Relaxed point defects in PdPt5 (C2/m)

Each is one defect in a periodic cell, named by the atoms that it adds and removes. Nearby atoms may have rearranged, and its site needn't be the most stable one. Unless it was free, the lattice is the bulk crystal's, which may come from another functional.

One interstitial C atom (CPd3Pt15), relaxed in r2SCAN with the lattice free:
19
Lattice="-1.6181 0.0076 -9.2257 -2.4284 -4.192 -13.8348 -4.9282 -0.0136 13.8518" pbc="T T T"
Pt -3.245 -2.803 -18.423
Pt -5.622 -4.073 -11.622
Pt -3.252 -2.788 -11.555
Pt -4.052 -1.393 -9.252
Pt -6.527 -2.814 -9.209
Pt -4.822 -2.918 -7.012
Pt -2.423 -1.408 -6.968
Pt -7.37 -4.182 -6.828
Pt -3.238 -2.791 -4.677
Pd -3.256 -0.026 -4.68
Pd -5.716 -4.197 -4.585
Pt -0.842 -1.395 -4.644
Pt -5.708 -1.413 -4.353
Pt -1.635 -0.007 -2.333
Pt -6.554 -2.814 -2.211
Pt -4.042 -1.405 -2.238
Pt -5.884 -1.412 2.272
C -4.097 -1.397 2.965
Pd -6.542 -0.017 4.648
